Relaxed structures: GaSb/In0.3125Al0.6875As on In0.54Al0.46As(001)

Each layer is strained to the substrate's lattice, and an alloy is one quasirandom cell.

Bulk In0.3125Al0.6875As, strained in its (001) plane (11 Al, 16 As and 5 In atoms), relaxed in r2SCAN+rVV10:
32
Lattice="8.334 0 0 0 8.334 0 0 0 11.3743" pbc="T T T"
In 0.007 4.202 0.716
Al 4.165 4.201 0.71
In 0.008 8.297 0.71
In 4.161 8.301 0.705
As 2.183 4.168 2.222
As 6.152 4.28 2.158
As 6.251 8.228 2.247
As 2.086 0.002 2.31
Al 2.1 2.101 3.634
In 6.236 2.107 3.634
Al 2.1 6.236 3.626
Al 6.236 6.233 3.631
As 4.178 6.25 5.004
As 8.324 6.236 4.98
As 0.098 2.092 5.088
As 4.068 2.084 5.114
Al 4.167 4.197 6.397
Al 8.332 4.194 6.394
Al 4.167 8.304 6.401
Al 8.332 8.302 6.397
As 2.083 4.275 7.707
As 2.093 8.226 7.733
As 6.237 0 7.792
As 6.249 4.165 7.767
In 2.103 2.098 9.169
Al 6.231 2.099 9.169
Al 2.099 6.235 9.165
Al 6.233 6.234 9.159
As 0.008 6.248 10.461
As 4.156 6.151 10.55
As 8.234 2.083 10.575
As 4.267 2.182 10.663

A superlattice of the two layers (15 Al, 24 As, 24 Ga, 9 In and 24 Sb atoms), relaxed in r2SCAN:
96
Lattice="8.334 0 0 0 8.334 0 0 0 35.9795" pbc="T T T"
Ga 0.029 4.184 0.824
Ga 4.141 4.183 0.84
Ga 0.027 8.317 0.782
Ga 4.142 8.316 0.829
Sb 6.263 0.001 2.351
Sb 2.08 4.188 2.426
Sb 6.256 4.165 2.368
Sb 2.072 8.313 2.407
Ga 6.255 2.08 3.934
Ga 6.254 6.254 3.93
Ga 2.08 2.079 3.95
Ga 2.08 6.255 3.995
Sb 4.172 2.08 5.511
Sb 8.33 2.082 5.516
Sb 4.183 6.253 5.524
Sb 8.318 6.252 5.53
Ga 4.172 0.003 7.088
Ga 8.329 0.003 7.089
Ga 4.172 4.164 7.087
Ga 8.329 4.164 7.088
Sb 2.083 0 8.651
Sb 6.252 0.002 8.659
Sb 2.081 4.167 8.654
Sb 6.253 4.165 8.662
Ga 2.079 2.081 10.224
Ga 6.254 2.081 10.226
Ga 2.08 6.253 10.226
Ga 6.254 6.253 10.227
Sb 4.169 2.083 11.782
Sb 8.331 2.074 11.801
Sb 4.167 6.252 11.788
Sb 8.333 6.261 11.807
Ga 4.171 4.163 13.348
Ga 4.171 0.004 13.353
Ga 8.329 0.004 13.398
Ga 8.328 4.164 13.358
Sb 2.107 0.012 14.939
Sb 2.088 4.154 14.905
Sb 6.244 4.166 14.927
Sb 6.225 0.003 14.958
Ga 2.109 2.098 16.511
Ga 6.221 2.098 16.522
Ga 2.109 6.236 16.463
Ga 6.221 6.238 16.515
Sb 0.003 2.082 18.03
Sb 0.023 6.251 17.991
Sb 4.159 2.177 18.128
Sb 4.138 6.157 18.089
In 0.031 4.185 19.802
Al 4.136 4.186 19.831
In 0.037 8.315 19.804
In 4.133 8.317 19.795
As 6.161 4.264 21.225
As 2.173 4.166 21.347
As 6.25 8.24 21.306
As 2.087 0.003 21.43
Al 2.097 2.097 22.744
In 6.237 2.101 22.719
Al 2.097 6.238 22.732
Al 6.237 6.236 22.687
As 4.189 6.249 24.077
As 8.313 6.236 24.056
As 0.091 2.092 24.177
As 4.074 2.084 24.2
Al 4.173 4.199 25.471
Al 8.328 4.197 25.469
Al 4.172 8.301 25.473
Al 8.328 8.3 25.471
As 6.249 4.166 26.837
As 2.084 4.277 26.769
As 2.093 8.226 26.793
As 6.238 0 26.86
In 2.103 2.098 28.228
Al 6.233 2.098 28.229
Al 2.099 6.237 28.22
Al 6.234 6.235 28.216
As 0.008 6.248 29.509
As 8.233 2.081 29.632
As 4.157 6.153 29.594
As 4.27 2.18 29.716
In 0.004 4.206 31.137
Al 4.17 4.205 31.121
In 0.004 8.291 31.135
In 4.167 8.296 31.125
As 2.19 4.172 32.62
As 6.148 4.292 32.574
As 2.089 0 32.719
As 6.25 8.217 32.676
Al 2.106 2.106 34.017
In 6.233 2.112 34.03
Al 2.105 6.231 34.021
Al 6.232 6.228 34.067
As 0.105 2.106 35.449
As 0.015 6.226 35.377
As 4.154 6.245 35.421
As 4.064 2.087 35.494
